Relaxed structures from a DFT study of Ge on As's site at the coherent twin boundary on (111) in GaAs (F-43m); a rotation twin

They can include metastable forms, forms that only their symmetry keeps from distorting, and reference structures, such as a clean host or a free molecule. Many lattices were held, and may come from another functional. Learned potentials proposed many of the starting structures, and made any amorphous part.

A periodic cell with the fault and a point defect at one site (119 As, 120 Ga and 1 Ge atoms, charge -1), relaxed in r2SCAN:
240
Lattice="12.0318 -6.9465 0 0 13.8931 0 0 0 32.7749" pbc="T T T"
As 6.014 -3.472 2.445
As 10.022 -3.471 2.435
As 0.002 0.001 2.442
As 4.009 0.001 2.442
As 8.019 0.001 2.445
As 2.005 3.471 2.443
As 6.021 3.476 2.436
As 10.029 3.474 2.445
As 0 6.944 2.445
As 4.011 6.944 2.445
As 8.024 6.947 2.445
As 2.006 10.414 2.435
Ga 8.021 -4.629 3.266
Ga 12.025 -4.627 3.265
Ga 6.012 -1.156 3.27
Ga 10.025 -1.158 3.266
Ga 4.019 2.32 3.265
Ga 8.022 2.318 3.266
Ga 2.006 5.784 3.27
Ga 6.019 5.788 3.266
Ga 10.031 5.791 3.27
Ga 0.003 9.26 3.266
Ga 4.01 9.26 3.266
Ga 2.006 12.727 3.265
As 8.023 -4.631 5.716
As 6.011 -1.155 5.721
As 10.028 -1.159 5.716
As 2.006 -1.148 5.702
As 0.009 2.31 5.702
As 4.003 2.31 5.702
As 8.02 2.315 5.716
As 2.006 5.782 5.721
As 6.016 5.787 5.716
As 10.032 5.792 5.72
As 0.002 9.263 5.716
As 4.01 9.263 5.716
Ga 10.037 -5.78 6.546
Ga 8.018 -2.313 6.54
Ga 12.03 -2.328 6.546
Ga 6.007 1.167 6.546
Ga 10.028 1.158 6.538
Ga 4.014 4.618 6.546
Ga 8.026 4.633 6.54
Ga 2.006 8.1 6.54
Ga 6.017 8.105 6.538
Ga 0.013 11.582 6.546
Ga 3.999 11.582 6.546
Ga 2.006 1.158 6.596
As 10.023 -5.776 9.013
As 8.019 -2.314 9.008
As 12.019 -2.32 9.013
Ge 2.006 1.158 9.007
As 6.019 1.171 9.013
As 10.027 1.157 9.005
As 4.024 4.627 9.013
As 8.024 4.632 9.008
As 2.005 8.101 9.008
As 6.016 8.104 9.005
As 0.01 11.568 9.013
As 4.001 11.568 9.013
Ga 6.006 -1.153 9.807
Ga 10.027 -1.156 9.816
Ga 2.005 -1.103 9.805
Ga 0.048 2.287 9.805
Ga 3.963 2.288 9.805
Ga 8.023 2.313 9.816
Ga 12.029 2.314 9.816
Ga 2.005 5.777 9.807
Ga 6.015 5.791 9.816
Ga 10.036 5.794 9.807
Ga 4.013 9.261 9.816
Ga 8.018 9.26 9.816
As 8.021 -4.629 12.277
As 12.021 -4.624 12.276
As 6.011 -1.155 12.271
As 10.024 -1.159 12.277
As 4.023 2.323 12.275
As 8.022 2.318 12.277
As 2.005 5.782 12.271
As 6.018 5.788 12.277
As 10.032 5.792 12.271
As 0.003 9.261 12.277
As 4.008 9.26 12.277
As 2.006 12.722 12.276
Ga 6.014 -3.471 13.085
Ga 10.029 -3.475 13.099
Ga 0.011 0.006 13.084
Ga 4 0.006 13.085
Ga 8.018 0 13.086
Ga 2.006 3.461 13.085
Ga 6.014 3.472 13.099
Ga 10.028 3.476 13.086
Ga 0.001 6.943 13.085
Ga 4.009 6.943 13.086
Ga 8.025 6.946 13.086
Ga 2.005 10.423 13.099
As 6.014 -3.472 15.548
As 0 0 15.549
As 4.011 0 15.549
As 8.019 0.001 15.549
As 2.005 3.473 15.549
As 10.028 3.474 15.549
As 0 6.944 15.549
As 4.01 6.944 15.549
As 8.023 6.947 15.549
As 10.022 -3.471 15.559
As 6.021 3.476 15.559
As 2.006 10.414 15.56
Ga 10.028 -5.789 16.367
Ga 4.01 -2.315 16.367
Ga 8.017 -2.314 16.37
Ga 2.005 1.157 16.365
Ga 6.014 1.158 16.367
Ga 10.026 1.157 16.363
Ga 0 4.629 16.367
Ga 4.01 4.629 16.367
Ga 8.025 4.633 16.37
Ga 2.005 8.1 16.37
Ga 6.016 8.104 16.363
Ga 0.001 11.579 16.367
As 10.026 -5.789 18.828
As 4.011 -2.316 18.828
As 8.019 -2.314 18.83
As 2.005 1.158 18.826
As 6.016 1.157 18.828
As 10.026 1.158 18.825
As 0 4.631 18.828
As 4.01 4.631 18.828
As 8.023 4.632 18.83
As 2.005 8.102 18.83
As 6.016 8.104 18.825
As 0 11.577 18.828
Ga 8.02 -4.631 19.643
Ga 2.005 -1.158 19.644
Ga 6.014 -1.158 19.647
Ga 10.026 -1.158 19.644
Ga 0 2.315 19.644
Ga 4.01 2.315 19.644
Ga 8.021 2.315 19.644
Ga 2.005 5.787 19.647
Ga 6.016 5.789 19.644
Ga 10.027 5.789 19.647
Ga -0.001 9.261 19.643
Ga 4.01 9.261 19.643
As 8.021 -4.631 22.101
As 2.005 -1.158 22.101
As 6.015 -1.158 22.103
As 10.026 -1.158 22.101
As 0 2.315 22.101
As 4.01 2.315 22.101
As 8.021 2.315 22.101
As 2.005 5.788 22.103
As 6.015 5.789 22.101
As 10.026 5.789 22.103
As -0.001 9.262 22.101
As 4.01 9.262 22.101
Ga 6.015 -3.474 22.924
Ga 10.026 -3.474 22.925
Ga 0 0 22.925
Ga 4.009 0 22.926
Ga 8.021 0 22.926
Ga 2.005 3.472 22.926
Ga 6.015 3.473 22.925
Ga 10.026 3.472 22.926
Ga -0.001 6.946 22.925
Ga 4.01 6.946 22.926
Ga 8.02 6.946 22.926
Ga 2.004 10.419 22.925
As 6.016 -3.474 25.394
As 10.026 -3.473 25.395
As 0 0 25.395
As 4.01 0 25.396
As 8.021 0 25.395
As 2.005 3.473 25.396
As 6.016 3.473 25.395
As 10.027 3.473 25.395
As 0 6.946 25.394
As 4.011 6.946 25.395
As 8.021 6.947 25.395
As 2.005 10.42 25.395
Ga 8.021 -4.631 26.217
Ga 2.005 -1.158 26.218
Ga 6.016 -1.158 26.216
Ga 10.027 -1.158 26.217
Ga 0 2.316 26.218
Ga 4.011 2.316 26.218
Ga 8.022 2.316 26.218
Ga 2.005 5.788 26.216
Ga 6.016 5.789 26.218
Ga 10.027 5.789 26.216
Ga 0 9.262 26.217
Ga 4.011 9.262 26.217
As 8.021 -4.631 28.67
As 2.005 -1.158 28.67
As 6.015 -1.158 28.668
As 10.026 -1.158 28.67
As 0 2.315 28.67
As 4.011 2.315 28.67
As 8.021 2.316 28.67
As 2.005 5.787 28.668
As 6.016 5.789 28.67
As 10.027 5.789 28.668
As 0 9.261 28.67
As 4.011 9.261 28.67
Ga 10.027 -5.789 29.491
Ga 4.011 -2.316 29.491
Ga 8.02 -2.315 29.49
Ga 2.006 1.158 29.492
Ga 6.016 1.158 29.491
Ga 10.027 1.158 29.492
Ga 0 4.631 29.491
Ga 4.011 4.631 29.491
Ga 8.023 4.632 29.49
Ga 2.006 8.102 29.489
Ga 6.016 8.104 29.492
Ga 0 11.577 29.491
As 10.027 -5.789 31.943
As 4.01 -2.316 31.943
As 8.018 -2.314 31.941
As 2.006 1.158 31.944
As 6.016 1.158 31.943
As 10.026 1.158 31.945
As 0 4.631 31.943
As 4.011 4.631 31.943
As 8.025 4.633 31.942
As 2.006 8.101 31.941
As 6.016 8.104 31.945
As 0.001 11.577 31.943
Ga 6.015 -3.473 32.768
Ga 10.023 -3.471 32.762
Ga 0 0 32.767
Ga 4.012 0 32.768
Ga 8.021 0.001 32.768
Ga 2.006 3.474 32.768
Ga 6.02 3.475 32.762
Ga 10.028 3.474 32.768
Ga 0 6.945 32.768
Ga 4.011 6.945 32.768
Ga 8.023 6.947 32.768
Ga 2.006 10.416 32.762

A periodic cell with the fault and a point defect at one site (119 As, 120 Ga and 1 Ge atoms, charge -1), relaxed in r2SCAN:
240
Lattice="12.0318 -6.9465 0 0 13.8931 0 0 0 32.7749" pbc="T T T"
As 6.015 -3.472 2.442
As 10.028 -3.472 2.443
As 0.006 0.004 2.447
As 4.011 0.009 2.432
As 8.015 0.004 2.447
As 2.013 3.47 2.432
As 6.008 3.469 2.431
As 10.025 3.475 2.443
As 0 6.946 2.442
As 4.011 6.94 2.447
As 8.021 6.945 2.443
As 2.007 10.421 2.443
Ga 8.021 -4.63 3.257
Ga 2.017 -1.154 3.268
Ga 6.005 -1.154 3.268
Ga 10.022 -1.154 3.261
Ga 0.009 2.325 3.268
Ga 4.01 2.316 3.318
Ga 8.013 2.325 3.268
Ga 2.002 5.778 3.268
Ga 6.02 5.777 3.268
Ga 10.032 5.792 3.261
Ga 0 9.263 3.257
Ga 4.011 9.258 3.261
As 8.021 -4.63 5.71
As 12.029 -4.642 5.72
As 6.027 -1.154 5.72
As 10.029 -1.158 5.715
Ge 4.011 2.316 5.714
As 8.025 2.305 5.72
As 2.014 5.797 5.72
As 6.008 5.798 5.72
As 10.025 5.788 5.715
As 0.001 9.262 5.71
As 4.011 9.265 5.715
As 1.995 12.739 5.721
Ga 10.025 -5.785 6.524
Ga 4.011 -2.305 6.521
Ga 8.02 -2.318 6.524
Ga 2.053 1.186 6.512
Ga 5.97 1.186 6.513
Ga 10.03 1.162 6.525
Ga 0.009 4.627 6.521
Ga 4.012 4.578 6.512
Ga 8.013 4.627 6.521
Ga 2.002 8.105 6.524
Ga 6.021 8.106 6.525
Ga 0.002 11.575 6.524
As 10.027 -5.788 9.001
As 4.011 -2.311 9
As 8.021 -2.315 9.001
As 1.998 1.154 9.001
As 6.023 1.154 9.001
As 10.027 1.158 9.001
As 0.004 4.629 9
As 4.011 4.64 9.001
As 8.018 4.629 9
As 2.005 8.105 9.001
As 6.016 8.104 9.001
As 0.001 11.578 9.001
Ga 8.021 -4.631 9.816
Ga 2.004 -1.151 9.82
Ga 6.017 -1.151 9.82
Ga 10.03 -1.16 9.814
Ga 0.005 2.311 9.82
Ga 4.011 2.316 9.805
Ga 8.015 2.311 9.82
Ga 2.011 5.787 9.82
Ga 6.009 5.786 9.82
Ga 10.023 5.787 9.813
Ga 0 9.262 9.816
Ga 4.011 9.266 9.814
As 8.022 -4.631 12.277
As 12.03 -4.628 12.28
As 6.016 -1.16 12.28
As 10.026 -1.157 12.275
As 4.011 2.316 12.271
As 8.024 2.318 12.28
As 2.003 5.79 12.28
As 6.019 5.79 12.28
As 10.028 5.789 12.275
As 0.001 9.262 12.277
As 4.011 9.261 12.275
As 2.007 12.733 12.28
Ga 10.026 -3.472 13.094
Ga 0.001 0.001 13.09
Ga 4.011 0.003 13.092
Ga 8.02 0.001 13.091
Ga 12.03 0 13.093
Ga 2.008 3.472 13.092
Ga 6.014 3.472 13.091
Ga 10.028 3.474 13.094
Ga 4.011 6.945 13.092
Ga 8.023 6.947 13.094
Ga 2.006 10.418 13.094
Ga 6.016 10.418 13.093
As 6.016 -3.474 15.554
As 10.026 -3.472 15.554
As 0.001 0 15.551
As 4.011 0 15.553
As 8.021 0 15.553
As 2.005 3.473 15.553
As 6.016 3.473 15.552
As 10.028 3.474 15.554
As -0.001 6.947 15.554
As 4.011 6.946 15.553
As 8.023 6.947 15.554
As 2.006 10.418 15.554
Ga 10.028 -5.789 16.371
Ga 4.011 -2.316 16.37
Ga 8.02 -2.315 16.371
Ga 2.005 1.158 16.37
Ga 6.016 1.158 16.37
Ga 10.026 1.158 16.371
Ga 0 4.631 16.37
Ga 4.011 4.63 16.37
Ga 8.021 4.631 16.37
Ga 2.005 8.103 16.371
Ga 6.016 8.103 16.371
Ga 0.001 11.578 16.371
As 10.027 -5.789 18.829
As 4.011 -2.316 18.829
As 8.021 -2.315 18.829
As 2.006 1.158 18.829
As 6.016 1.158 18.829
As 10.026 1.158 18.829
As 0 4.631 18.829
As 4.011 4.631 18.829
As 8.021 4.631 18.829
As 2.006 8.104 18.83
As 6.016 8.104 18.829
As 0.001 11.578 18.829
Ga 8.021 -4.631 19.647
Ga 2.005 -1.158 19.647
Ga 6.015 -1.158 19.648
Ga 10.027 -1.158 19.647
Ga 0 2.315 19.647
Ga 4.011 2.315 19.648
Ga 8.021 2.316 19.648
Ga 2.005 5.788 19.648
Ga 6.016 5.788 19.648
Ga 10.026 5.788 19.647
Ga 0 9.262 19.647
Ga 4.011 9.262 19.647
As 8.021 -4.631 22.102
As 2.006 -1.158 22.102
As 6.016 -1.158 22.102
As 10.026 -1.158 22.102
As 0 2.316 22.102
As 4.011 2.315 22.103
As 8.021 2.315 22.102
As 2.005 5.788 22.102
As 6.016 5.788 22.102
As 10.026 5.788 22.102
As 0 9.262 22.102
As 4.011 9.262 22.102
Ga 6.016 -3.474 22.928
Ga 10.026 -3.474 22.928
Ga 0 0 22.927
Ga 4.01 0 22.929
Ga 8.021 0 22.927
Ga 2.005 3.473 22.929
Ga 6.015 3.473 22.929
Ga 10.026 3.473 22.928
Ga 0 6.946 22.928
Ga 4.01 6.946 22.927
Ga 8.021 6.946 22.928
Ga 2.005 10.419 22.928
As 6.016 -3.473 25.395
As 10.026 -3.473 25.396
As 0.001 0.001 25.394
As 4.011 0 25.396
As 8.02 0 25.394
As 2.006 3.473 25.396
As 6.016 3.473 25.397
As 10.027 3.473 25.396
As 0 6.947 25.395
As 4.011 6.946 25.394
As 8.021 6.947 25.396
As 2.005 10.42 25.396
Ga 8.022 -4.631 26.22
Ga 2.005 -1.158 26.219
Ga 6.016 -1.158 26.219
Ga 10.026 -1.157 26.218
Ga 0 2.316 26.219
Ga 4.011 2.316 26.222
Ga 8.022 2.316 26.219
Ga 2.006 5.789 26.219
Ga 6.016 5.789 26.219
Ga 10.028 5.79 26.218
Ga 0 9.262 26.22
Ga 4.011 9.261 26.217
As 8.021 -4.631 28.671
As 2.005 -1.158 28.669
As 6.015 -1.158 28.669
As 10.023 -1.156 28.667
As 0 2.316 28.669
As 4.01 2.315 28.672
As 8.02 2.316 28.669
As 2.005 5.788 28.669
As 6.016 5.788 28.669
As 10.029 5.791 28.667
As 0 9.262 28.671
As 4.01 9.259 28.667
Ga 10.027 -5.788 29.493
Ga 8.02 -2.315 29.493
Ga 12.028 -2.313 29.488
Ga 2.005 1.158 29.495
Ga 6.016 1.158 29.495
Ga 10.026 1.159 29.493
Ga 4.01 4.632 29.495
Ga 8.024 4.633 29.488
Ga 2.005 8.103 29.493
Ga 6.016 8.103 29.493
Ga 0.001 11.578 29.493
Ga 4.011 11.574 29.488
As 10.028 -5.787 31.945
As 8.019 -2.314 31.945
As 12.027 -2.312 31.936
As 2.007 1.159 31.945
As 6.014 1.159 31.945
As 10.024 1.159 31.945
As 4.01 4.629 31.945
As 8.026 4.634 31.936
As 2.005 8.103 31.945
As 6.016 8.102 31.945
As 0.002 11.579 31.945
As 4.01 11.573 31.936
Ga 10.026 -3.47 32.767
Ga 0.004 0.002 32.771
Ga 4.011 -0.009 32.767
Ga 8.018 0.002 32.771
Ga 12.029 0 32.766
Ga 1.998 3.478 32.767
Ga 6.024 3.478 32.767
Ga 10.027 3.476 32.767
Ga 4.01 6.943 32.771
Ga 8.024 6.947 32.767
Ga 2.007 10.419 32.767
Ga 6.014 10.418 32.766

A periodic cell with the fault and a point defect at one site (119 As, 120 Ga and 1 Ge atoms, charge -1), relaxed in r2SCAN:
240
Lattice="12.0318 -6.9465 0 0 13.8931 0 0 0 32.7749" pbc="T T T"
As 10.025 -3.473 2.442
As 0.001 0 2.443
As 4.011 0.001 2.443
As 8.021 0 2.443
As 2.006 3.472 2.443
As 6.015 3.472 2.443
As 10.028 3.474 2.441
As -0.001 6.947 2.441
As 4.011 6.946 2.444
As 8.023 6.947 2.441
As 2.006 10.418 2.441
As 6.016 10.418 2.441
Ga 8.021 -4.631 3.265
Ga 6.016 -1.16 3.264
Ga 10.027 -1.158 3.266
Ga -0.001 2.317 3.264
Ga 4.011 2.315 3.273
Ga 8.023 2.317 3.264
Ga 2.004 5.789 3.264
Ga 6.019 5.789 3.264
Ga 10.028 5.789 3.266
Ga 0.001 9.262 3.265
Ga 4.011 9.261 3.266
Ga 2.006 12.733 3.264
As 8.022 -4.632 5.715
As 12.031 -4.63 5.711
As 6.016 -1.16 5.712
As 10.028 -1.159 5.716
As 4.012 2.315 5.72
As 8.024 2.316 5.712
As 2.004 5.789 5.712
As 6.019 5.789 5.712
As 10.027 5.788 5.716
As 0.001 9.261 5.715
As 4.011 9.262 5.716
As 2.006 12.733 5.711
Ga 10.028 -5.789 6.544
Ga 4.012 -2.315 6.547
Ga 8.022 -2.316 6.544
Ga 2.001 1.154 6.543
Ga 6.023 1.154 6.544
Ga 10.027 1.158 6.544
Ga 0.002 4.63 6.547
Ga 4.012 4.638 6.543
Ga 8.021 4.63 6.547
Ga 2.006 8.103 6.544
Ga 6.017 8.104 6.544
Ga 0.002 11.578 6.544
As 10.029 -5.79 9.008
As 4.011 -2.31 9.011
As 8.021 -2.315 9.008
As 2.014 1.161 8.995
As 6.009 1.161 8.996
As 10.026 1.157 9.008
As 0.007 4.627 9.011
As 4.011 4.622 8.996
As 8.016 4.627 9.012
As 2.006 8.103 9.008
As 6.016 8.102 9.008
As 0.001 11.578 9.008
Ga 8.022 -4.632 9.827
Ga 10.031 -1.161 9.827
Ga 2.003 -1.146 9.835
Ga 6.019 -1.147 9.835
Ga 0.01 2.306 9.835
Ga 8.013 2.306 9.836
Ga 2.017 5.785 9.835
Ga 6.004 5.784 9.835
Ga 10.022 5.785 9.828
Ga 0 9.261 9.827
Ga 4.011 9.266 9.827
Ga 4.011 2.315 9.887
As 8.022 -4.632 12.279
As 12.03 -4.62 12.287
As 6.008 -1.166 12.287
As 10.025 -1.158 12.281
Ge 4.011 2.314 12.283
As 8.025 2.326 12.288
As 1.995 5.784 12.287
As 6.027 5.784 12.288
As 10.029 5.789 12.281
As 0.001 9.261 12.279
As 4.011 9.259 12.281
As 2.015 12.726 12.287
Ga 6.019 -3.474 13.085
Ga 10.025 -3.477 13.087
Ga 0.009 0.004 13.08
Ga 8.014 0.004 13.081
Ga 4.011 0.053 13.075
Ga 2.053 3.445 13.074
Ga 5.969 3.445 13.075
Ga 10.029 3.47 13.087
Ga 0.002 6.948 13.085
Ga 4.011 6.936 13.081
Ga 8.02 6.948 13.087
Ga 2.003 10.418 13.087
As 10.028 -3.471 15.55
As 0.006 0.002 15.546
As 4.012 -0.015 15.548
As 8.017 0.002 15.546
As 12.03 -0.002 15.549
As 1.994 3.48 15.547
As 6.03 3.48 15.548
As 10.028 3.475 15.55
As 4.011 6.94 15.546
As 8.025 6.945 15.55
As 2.009 10.418 15.55
As 6.015 10.418 15.549
Ga 10.03 -5.789 16.36
Ga 4.012 -2.314 16.372
Ga 8.02 -2.314 16.359
Ga 2.017 1.163 16.357
Ga 6.006 1.163 16.358
Ga 10.025 1.157 16.36
Ga 0.003 4.629 16.372
Ga 4.012 4.618 16.358
Ga 8.02 4.629 16.373
Ga 2.007 8.101 16.359
Ga 6.015 8.101 16.36
Ga 0.003 11.579 16.36
As 10.029 -5.788 18.823
As 8.021 -2.315 18.823
As 12.028 -2.313 18.833
As 2.006 1.158 18.822
As 6.017 1.157 18.823
As 10.026 1.158 18.823
As 4.011 4.631 18.822
As 8.027 4.633 18.833
As 2.006 8.103 18.823
As 6.016 8.102 18.823
As 0.002 11.578 18.823
As 4.011 11.572 18.833
Ga 8.021 -4.632 19.637
Ga 2.007 -1.157 19.64
Ga 6.015 -1.157 19.64
Ga 10.024 -1.156 19.644
Ga 0.002 2.315 19.64
Ga 4.011 2.315 19.639
Ga 8.02 2.315 19.641
Ga 2.006 5.787 19.64
Ga 6.016 5.787 19.64
Ga 10.03 5.79 19.644
Ga 0 9.262 19.637
Ga 4.011 9.258 19.644
As 8.021 -4.631 22.097
As 2.005 -1.158 22.1
As 6.016 -1.158 22.1
As 10.024 -1.157 22.102
As 0 2.315 22.1
As 4.01 2.316 22.099
As 8.021 2.315 22.1
As 2.005 5.789 22.1
As 6.015 5.789 22.1
As 10.028 5.79 22.102
As 0 9.262 22.098
As 4.01 9.26 22.102
Ga 6.016 -3.474 22.921
Ga 10.026 -3.474 22.922
Ga 0.001 0 22.924
Ga 4.01 0 22.922
Ga 8.02 0 22.925
Ga 2.005 3.473 22.922
Ga 6.015 3.473 22.921
Ga 10.026 3.473 22.922
Ga 0 6.946 22.921
Ga 4.01 6.945 22.925
Ga 8.021 6.946 22.922
Ga 2.005 10.419 22.922
As 6.016 -3.473 25.394
As 10.026 -3.473 25.394
As 0 0 25.395
As 4.011 0.001 25.394
As 8.021 0 25.396
As 2.005 3.474 25.394
As 6.016 3.473 25.394
As 10.027 3.473 25.394
As 0 6.947 25.394
As 4.011 6.946 25.396
As 8.021 6.947 25.394
As 2.005 10.42 25.394
Ga 8.021 -4.631 26.215
Ga 2.006 -1.157 26.215
Ga 6.016 -1.158 26.215
Ga 10.027 -1.158 26.215
Ga 0.001 2.316 26.215
Ga 4.011 2.316 26.215
Ga 8.021 2.316 26.215
Ga 2.005 5.789 26.215
Ga 6.017 5.789 26.215
Ga 10.027 5.789 26.214
Ga 0 9.262 26.215
Ga 4.011 9.263 26.215
As 8.021 -4.631 28.669
As 2.005 -1.158 28.669
As 6.015 -1.158 28.669
As 10.026 -1.158 28.669
As 0 2.316 28.669
As 4.01 2.316 28.67
As 8.02 2.316 28.669
As 2.004 5.789 28.67
As 6.015 5.788 28.669
As 10.026 5.789 28.669
As -0.001 9.262 28.669
As 4.01 9.262 28.669
Ga 10.026 -5.789 29.488
Ga 4.01 -2.315 29.49
Ga 8.021 -2.315 29.489
Ga 2.005 1.158 29.49
Ga 6.016 1.158 29.489
Ga 10.026 1.158 29.489
Ga 0 4.631 29.49
Ga 4.01 4.631 29.489
Ga 8.021 4.631 29.49
Ga 2.005 8.104 29.489
Ga 6.016 8.104 29.489
Ga 0 11.578 29.489
As 10.026 -5.789 31.943
As 4.01 -2.315 31.944
As 8.02 -2.315 31.943
As 2.005 1.158 31.944
As 6.015 1.158 31.944
As 10.025 1.158 31.943
As -0.001 4.631 31.944
As 4.01 4.631 31.944
As 8.021 4.631 31.944
As 2.005 8.104 31.943
As 6.015 8.104 31.943
As 0 11.578 31.943
Ga 6.015 -3.474 32.764
Ga 10.026 -3.473 32.765
Ga 0 0 32.765
Ga 4.01 0 32.766
Ga 8.021 0 32.766
Ga 2.005 3.473 32.767
Ga 6.015 3.473 32.766
Ga 10.027 3.474 32.764
Ga -0.001 6.947 32.764
Ga 4.01 6.947 32.766
Ga 8.022 6.947 32.764
Ga 2.005 10.419 32.764
